Relaxed structures: In0.9375Ga0.0625As/In0.625Al0.375As0.25P0.75 on In0.75Al0.25As(001)

Each layer is strained to the substrate's lattice, and an alloy is one quasirandom cell.

Bulk In0.625Al0.375As0.25P0.75, strained in its (001) plane (6 Al, 4 As, 10 In and 12 P atoms), relaxed in r2SCAN+rVV10:
32
Lattice="8.4584 0 0 0 8.4584 0 0 0 11.0647" pbc="T T T"
In 4.27 0.045 0.574
In 8.42 0.044 0.606
In 4.237 4.195 0.619
Al 8.449 4.203 0.639
P 2.013 4.219 1.956
P 6.446 4.218 1.958
As 2.131 0.003 2.079
P 6.33 0.005 2.077
In 2.121 2.192 3.503
In 6.336 2.157 3.457
In 2.119 6.259 3.521
In 6.337 6.295 3.472
P 4.243 2.239 4.912
As 8.442 2.122 5.015
P 4.244 6.215 4.97
As 8.44 6.33 5.079
In 4.269 0.029 6.254
Al 8.411 0.032 6.332
Al 4.241 4.192 6.278
Al 8.448 4.19 6.356
P 2.128 4.124 7.537
P 6.332 4.123 7.542
As 2.018 0.098 7.663
P 6.439 0.102 7.668
Al 6.371 2.162 8.936
In 6.377 6.297 8.937
Al 2.093 2.197 8.974
In 2.084 6.263 8.978
P 4.243 2.137 10.14
P 8.448 2.25 10.258
P 4.244 6.335 10.312
P 8.446 6.227 10.434

A superlattice of the two layers (7 Al, 31 As, 1 Ga, 40 In and 17 P atoms), relaxed in r2SCAN:
96
Lattice="8.4584 0 0 0 8.4584 0 0 0 35.0456" pbc="T T T"
In 4.239 4.234 0.809
In 4.224 8.452 0.755
In 8.452 4.232 0.912
In 0.009 8.455 0.892
As 2.154 0.009 2.375
As 6.307 0 2.352
As 2.145 4.219 2.389
As 6.315 4.229 2.393
In 2.134 2.111 3.947
In 6.326 2.103 3.908
In 2.131 6.346 3.9
In 6.327 6.355 3.899
As 4.231 6.345 5.447
As 8.456 6.347 5.412
As 4.252 2.112 5.492
As 8.437 2.111 5.455
In 4.255 4.251 6.999
In 8.432 4.251 6.975
In 4.254 8.436 7.001
In 8.433 8.437 6.978
As 2.11 4.229 8.481
As 2.109 8.457 8.477
As 6.348 4.328 8.577
As 6.349 8.358 8.573
In 2.116 2.11 10.004
In 6.341 2.111 10.005
In 2.116 6.347 10.005
Ga 6.343 6.346 10.004
As 8.359 6.348 11.427
As 4.329 6.356 11.443
As 0 2.108 11.522
As 4.228 2.101 11.538
In 4.245 4.253 13.01
In 8.441 4.253 12.998
In 8.434 8.432 13.017
In 4.253 8.432 13.06
As 2.107 4.25 14.521
As 6.35 4.229 14.547
As 2.091 8.437 14.557
As 6.367 8.456 14.609
In 2.081 2.129 16.067
In 6.376 2.141 16.108
In 2.079 6.328 16.102
In 6.377 6.314 16.105
As 4.22 2.117 17.575
As 4.23 6.339 17.573
As 0.008 2.219 17.691
As 8.456 6.239 17.693
Al 0.003 4.234 19.121
In 4.217 4.234 19.101
In 4.269 8.452 19.087
In 8.42 8.455 19.114
P 2.007 4.245 20.447
P 6.443 4.242 20.417
As 2.129 8.439 20.579
P 6.329 8.443 20.573
In 6.337 2.165 21.904
In 2.119 2.194 21.959
In 2.116 6.259 22.027
In 6.339 6.287 21.965
P 4.245 2.244 23.357
P 4.246 6.215 23.448
As 8.439 2.125 23.461
As 8.436 6.329 23.561
In 4.268 0.037 24.702
Al 4.242 4.188 24.725
Al 8.407 0.04 24.778
Al 8.447 4.184 24.803
P 2.126 4.122 25.966
P 6.333 4.121 25.972
As 2.015 0.101 26.099
P 6.44 0.105 26.104
Al 2.09 2.202 27.392
Al 6.373 2.166 27.351
In 2.082 6.259 27.397
In 6.381 6.293 27.357
P 4.244 2.144 28.53
P 8.446 2.261 28.661
P 4.245 6.333 28.717
P 8.445 6.22 28.851
In 4.27 0.057 30.012
In 8.421 0.054 30.047
In 4.245 4.189 30.075
Al 8.445 4.195 30.118
P 2.028 4.204 31.406
P 6.434 4.205 31.435
As 2.131 0.021 31.498
P 6.331 0.022 31.497
In 6.321 2.133 32.926
In 2.136 6.274 32.909
In 6.325 6.324 32.883
In 2.139 2.182 32.955
P 4.237 2.14 34.394
As 8.452 2.123 34.438
P 4.235 6.317 34.364
As 8.455 6.335 34.414
